Relaxed point defects in Sc2O3 (R-3c)

Each is one defect in a periodic cell, named by the atoms that it adds and removes. Nearby atoms may have rearranged, and its site needn't be the most stable one. Unless it was free, the lattice is the bulk crystal's, which may come from another functional.

Sr in place of one Sc atom (O114Sc75Sr, charge -1), relaxed in r2SCAN:
190
Lattice="0 0 -14.2216 7.999 10.7758 4.7405 13.3316 -1.5394 -4.7405" pbc="T T T"
O 14.575 0.319 -17.782
Sc 10.639 0.004 -16.243
O 7.19 -0.16 -15.403
O 9.857 1.722 -15.405
O 15.211 1.717 -15.38
O 12.26 3.084 -15.409
O 15.196 4.455 -15.411
O 12.449 -0.114 -15.312
Sc 7.999 1.537 -14.552
Sc 15.977 6.148 -14.556
Sc 13.325 1.537 -14.535
Sc 10.66 3.084 -13.907
Sc 16 3.075 -13.899
Sc 18.603 7.665 -13.92
O 16.74 7.527 -13.055
O 3.437 0.154 -13.022
O 8.812 0.161 -13.043
O 14.115 0.159 -13.021
O 6.417 1.528 -13.045
O 11.731 1.571 -13.009
O 8.793 2.922 -13.042
O 14.139 2.921 -13.023
O 3.577 2.953 -13.005
O 11.468 4.78 -13.048
O 16.802 4.782 -13.046
O 14.391 6.145 -13.048
O 19.1 9.384 -13.041
Sr 0 0 -12.471
Sc 5.325 0.004 -12.177
Sc 10.682 -0.004 -12.181
Sc 8.004 4.619 -12.17
Sc 13.334 4.61 -12.174
Sc 16.008 9.248 -12.179
Sc 8.007 1.531 -11.539
Sc 13.336 1.535 -11.528
Sc 2.683 1.56 -11.503
Sc 10.674 6.145 -11.545
Sc 5.339 6.153 -11.538
Sc 16 6.157 -11.541
O 6.934 -0.01 -10.68
O 12.26 0 -10.658
O 4.561 1.378 -10.665
O 9.873 1.376 -10.667
O 15.203 1.376 -10.664
O 7.194 3.22 -10.683
O 12.538 3.237 -10.66
O 4.266 4.629 -10.662
O 9.599 4.606 -10.677
O 14.928 4.619 -10.672
O 7.2 5.981 -10.664
O 12.54 5.994 -10.676
O 17.862 5.997 -10.668
O 9.883 7.837 -10.712
O 15.208 7.854 -10.671
O 12.275 9.225 -10.689
O 1.676 0.052 -10.571
O 17.57 9.237 -10.639
Sc 5.33 3.079 -9.811
Sc 10.67 3.074 -9.805
Sc 15.995 3.077 -9.812
Sc 8.035 7.663 -9.781
Sc 13.351 7.684 -9.815
Sc 18.669 7.692 -9.794
Sc 0 0 -9.226
Sc 5.339 0.002 -9.166
Sc 10.661 -0.002 -9.16
Sc 7.989 4.579 -9.167
Sc 13.328 4.619 -9.161
Sc 10.723 9.2 -9.18
Sc 16 9.241 -9.159
O 3.494 -0.169 -8.269
O 8.789 -0.159 -8.302
O 14.127 -0.161 -8.292
O 6.133 1.699 -8.302
O 11.467 1.686 -8.291
O 3.732 3.063 -8.303
O 9.077 3.053 -8.307
O 14.398 3.075 -8.308
O 6.114 4.454 -8.305
O 11.46 4.459 -8.299
O 16.79 4.463 -8.307
O 8.767 6.201 -8.265
O 14.145 6.312 -8.307
O 6.414 7.721 -8.281
O 11.774 7.655 -8.314
O 17.064 7.705 -8.283
O 8.987 8.77 -8.3
O 14.12 9.081 -8.305
O 19.468 9.065 -8.28
Sc 2.654 1.527 -7.44
Sc 7.997 1.535 -7.43
Sc 13.338 1.54 -7.431
Sc 5.339 6.161 -7.437
Sc 10.65 6.161 -7.438
Sc 16.003 6.164 -7.433
Sc 5.321 3.076 -6.798
Sc 10.658 3.076 -6.798
Sc 16.005 3.093 -6.804
Sc 8.008 7.673 -6.762
Sc 13.331 7.699 -6.801
Sc 18.665 7.703 -6.788
O 14.934 1.562 -5.971
O 12.541 0.128 -5.861
O 1.869 0.158 -5.918
O 7.188 0.159 -5.937
O 4.254 1.537 -5.926
O 9.579 1.551 -5.923
O 7.191 2.935 -5.942
O 12.537 2.94 -5.949
O 4.523 4.775 -5.939
O 9.875 4.767 -5.922
O 15.202 4.785 -5.936
O 6.911 6.136 -5.924
O 12.258 6.165 -5.93
O 17.591 6.161 -5.919
O 9.879 7.52 -5.899
O 15.2 7.54 -5.931
O 12.538 9.392 -5.928
O 17.869 9.399 -5.923
O 7.205 9.299 -5.831
Sc 0 0 -5.067
Sc 5.326 -0.002 -5.064
Sc 8.001 4.62 -5.071
Sc 13.333 4.641 -5.075
Sc 10.667 9.243 -5.054
Sc 16.001 9.234 -5.071
Sc 10.618 -0.015 -5.04
Sc 2.666 1.544 -4.419
Sc 7.97 1.567 -4.426
Sc 13.334 1.608 -4.439
Sc 5.33 6.151 -4.425
Sc 10.66 6.157 -4.418
Sc 15.999 6.155 -4.421
O 3.725 0.001 -3.551
O 6.105 1.389 -3.566
O 3.467 3.243 -3.562
O 8.799 3.254 -3.565
O 14.146 3.29 -3.574
O 6.404 4.614 -3.561
O 11.738 4.609 -3.565
O 17.072 4.615 -3.559
O 8.786 6.012 -3.562
O 14.124 6.016 -3.566
O 16.8 7.853 -3.567
O 14.403 9.23 -3.567
O 19.739 9.235 -3.551
O 8.986 0.082 -3.524
O 11.479 1.36 -3.54
O 6.105 7.834 -3.528
O 11.458 7.847 -3.543
O 9.079 9.248 -3.54
Sc 5.33 3.083 -2.689
Sc 10.665 3.07 -2.696
Sc 16.003 3.064 -2.698
Sc 7.994 7.714 -2.7
Sc 13.323 7.699 -2.693
Sc 18.66 7.702 -2.69
Sc 0 0 -2.052
Sc 5.333 0.007 -2.057
Sc 8.002 4.629 -2.058
Sc 13.33 4.617 -2.06
Sc 15.982 9.235 -2.064
Sc 10.659 9.234 -2.047
O 4.552 1.705 -1.183
O 6.946 3.081 -1.202
O 4.543 4.471 -1.196
O 9.873 4.471 -1.199
O 7.203 6.323 -1.186
O 12.533 6.315 -1.191
O 17.849 6.308 -1.209
O 9.588 7.698 -1.183
O 14.918 7.694 -1.195
O 7.201 9.078 -1.177
O 12.532 9.075 -1.179
O 17.844 9.074 -1.23
O 1.84 -0.15 -1.121
Sc 2.677 1.588 -0.3
Sc 5.334 6.164 -0.324
Sc 10.665 6.161 -0.331
Sc 5.371 3.09 0.314
Sc 8.003 7.695 0.321
Sc 13.333 7.699 0.319
O 6.149 4.794 1.174
O 9.074 6.151 1.178
O 6.138 7.549 1.19
O 11.462 7.544 1.173
O 8.795 9.398 1.189
O 14.13 9.398 1.182
Sc 10.662 9.23 2.05
O 6.949 9.257 3.62

Sr in place of one Sc atom (O114Sc75Sr, charge +1), relaxed in r2SCAN:
190
Lattice="0 0 -14.2216 7.999 10.7758 4.7405 13.3316 -1.5394 -4.7405" pbc="T T T"
O 14.581 0.296 -17.817
Sc 10.648 0.009 -16.226
O 7.19 -0.145 -15.384
O 12.527 -0.147 -15.401
O 9.871 1.726 -15.383
O 15.23 1.71 -15.403
O 12.266 3.086 -15.403
O 15.193 4.463 -15.414
Sc 13.34 1.526 -14.569
Sc 15.961 6.159 -14.561
Sc 8.01 1.552 -14.537
Sc 10.687 3.094 -13.896
Sc 16.004 3.084 -13.904
Sc 18.567 7.679 -13.912
O 14.151 0.12 -13.112
O 3.587 0.276 -13.098
O 16.822 4.798 -13.06
O 14.384 6.147 -13.054
O 16.72 7.532 -13.052
O 8.808 0.176 -13.025
O 11.751 1.542 -13.038
O 6.446 1.579 -13.024
O 8.82 2.945 -13.021
O 14.137 2.918 -13.041
O 3.558 3.007 -13.034
O 11.446 4.802 -13.013
O 19.017 9.39 -13.024
Sr 21.243 9.234 -12.688
Sc 5.398 0.032 -12.161
Sc 10.676 0.011 -12.17
Sc 8.018 4.626 -12.171
Sc 13.326 4.612 -12.18
Sc 16.01 9.266 -12.172
Sc 13.336 1.54 -11.558
Sc 2.763 1.668 -11.628
Sc 5.3 6.155 -11.566
Sc 15.988 6.161 -11.551
Sc 8.028 1.565 -11.52
Sc 10.675 6.19 -11.495
O 1.695 -0.139 -10.953
O 6.949 0.027 -10.66
O 12.274 0.004 -10.667
O 4.571 1.406 -10.672
O 9.891 1.393 -10.662
O 15.2 1.377 -10.69
O 12.541 3.233 -10.671
O 4.265 4.635 -10.668
O 14.922 4.623 -10.684
O 7.166 5.98 -10.662
O 12.543 6.005 -10.663
O 17.872 6.006 -10.697
O 15.213 7.859 -10.667
O 7.236 3.268 -10.64
O 9.596 4.663 -10.628
O 9.861 7.906 -10.561
O 12.275 9.257 -10.63
O 17.563 9.254 -10.627
Sc 7.936 7.597 -9.895
Sc 13.339 -1.526 -9.809
Sc 5.352 3.103 -9.801
Sc 10.682 3.088 -9.799
Sc 15.993 3.081 -9.834
Sc 13.383 7.673 -9.803
Sc 18.636 7.691 -9.806
Sc 5.318 0.013 -9.165
Sc 10.667 0.007 -9.158
Sc 13.336 4.619 -9.165
Sc 21.251 9.209 -9.242
Sc 16.005 9.258 -9.151
Sc 8.026 4.618 -9.128
Sc 10.884 9.303 -9.119
O 3.426 -0.166 -8.365
O 14.144 -0.157 -8.275
O 8.795 -0.144 -8.299
O 6.124 1.715 -8.301
O 11.468 1.693 -8.29
O 3.746 3.087 -8.303
O 9.075 3.088 -8.293
O 14.406 3.08 -8.323
O 6.149 4.496 -8.294
O 11.467 4.459 -8.294
O 16.786 4.477 -8.322
O 14.145 6.319 -8.306
O 8.812 6.461 -8.294
O 11.76 7.668 -8.282
O 17.075 7.712 -8.288
O 6.542 7.829 -8.254
O 14.126 9.083 -8.298
O 19.468 9.082 -8.298
Sc 2.66 1.531 -7.464
Sc 7.986 1.547 -7.43
Sc 13.349 1.562 -7.44
Sc 10.683 6.138 -7.391
Sc 5.341 6.186 -7.44
Sc 16.013 6.174 -7.438
O 9.754 9.45 -7.132
Sc 13.317 -1.513 -6.803
Sc 5.318 3.086 -6.795
Sc 10.667 3.058 -6.786
Sc 16.013 3.112 -6.82
Sc 13.357 7.698 -6.792
Sc 18.669 7.708 -6.789
Sc 7.991 7.644 -6.628
O 14.928 1.587 -5.984
O 4.533 4.806 -5.958
O 1.866 0.163 -5.94
O 7.176 0.17 -5.934
O 4.254 1.53 -5.941
O 9.563 1.553 -5.924
O 7.183 2.945 -5.938
O 12.548 2.938 -5.948
O 9.871 4.723 -5.917
O 15.21 4.799 -5.941
O 6.919 6.139 -5.912
O 12.269 6.17 -5.915
O 17.599 6.174 -5.925
O 15.219 7.556 -5.934
O 7.179 9.333 -5.871
O 12.562 9.394 -5.935
O 17.878 9.407 -5.922
O 12.534 0.124 -5.832
O 9.84 7.34 -5.803
Sc 5.318 -0.001 -5.061
Sc 13.349 4.642 -5.074
Sc 10.705 9.092 -5.106
Sc 16.004 9.257 -5.066
Sc 10.59 0.005 -5.034
Sc 8.007 4.599 -5.041
Sc 2.672 1.552 -4.437
Sc 7.956 1.572 -4.42
Sc 13.326 1.62 -4.435
Sc 10.664 6.091 -4.36
Sc 5.324 6.155 -4.416
Sc 15.993 6.179 -4.432
O 6.09 1.393 -3.567
O 3.473 3.257 -3.585
O 14.146 3.295 -3.571
O 6.404 4.631 -3.557
O 11.756 4.563 -3.554
O 17.076 4.644 -3.564
O 14.125 6.022 -3.561
O 11.465 7.834 -3.564
O 16.796 7.866 -3.563
O 9.073 9.228 -3.625
O 14.396 9.246 -3.565
O 3.702 0.012 -3.513
O 8.971 0.113 -3.504
O 11.479 1.351 -3.531
O 8.795 3.253 -3.548
O 8.785 5.994 -3.53
O 6.115 7.848 -3.547
O 19.739 9.242 -3.542
Sc 5.33 3.099 -2.699
Sc 10.659 3.053 -2.679
Sc 15.986 3.123 -2.703
Sc 7.997 7.712 -2.703
Sc 13.329 7.707 -2.688
Sc 18.638 7.721 -2.693
Sc 5.349 0.033 -2.051
Sc 13.314 4.627 -2.052
Sc 10.652 9.248 -2.086
Sc 15.972 9.253 -2.062
Sc 8.009 4.636 -2.038
O 4.557 1.738 -1.206
O 6.948 3.087 -1.194
O 4.549 4.494 -1.204
O 9.88 4.482 -1.176
O 7.208 6.337 -1.176
O 12.516 6.327 -1.18
O 17.866 6.313 -1.189
O 9.594 7.716 -1.19
O 14.907 7.71 -1.19
O 7.212 9.098 -1.19
O 12.512 9.088 -1.189
O 17.836 9.075 -1.222
O 1.781 -0.173 -0.99
Sc 2.677 1.624 -0.36
Sc 5.341 6.18 -0.334
Sc 10.658 6.176 -0.301
Sc 5.382 3.106 0.302
Sc 7.999 7.717 0.313
Sc 13.322 7.712 0.329
O 6.159 4.808 1.174
O 9.069 6.205 1.229
O 6.145 7.57 1.209
O 11.453 7.575 1.227
O 8.794 9.404 1.219
O 14.116 9.406 1.197
Sc 10.647 9.25 2.089
O 6.97 9.311 3.689
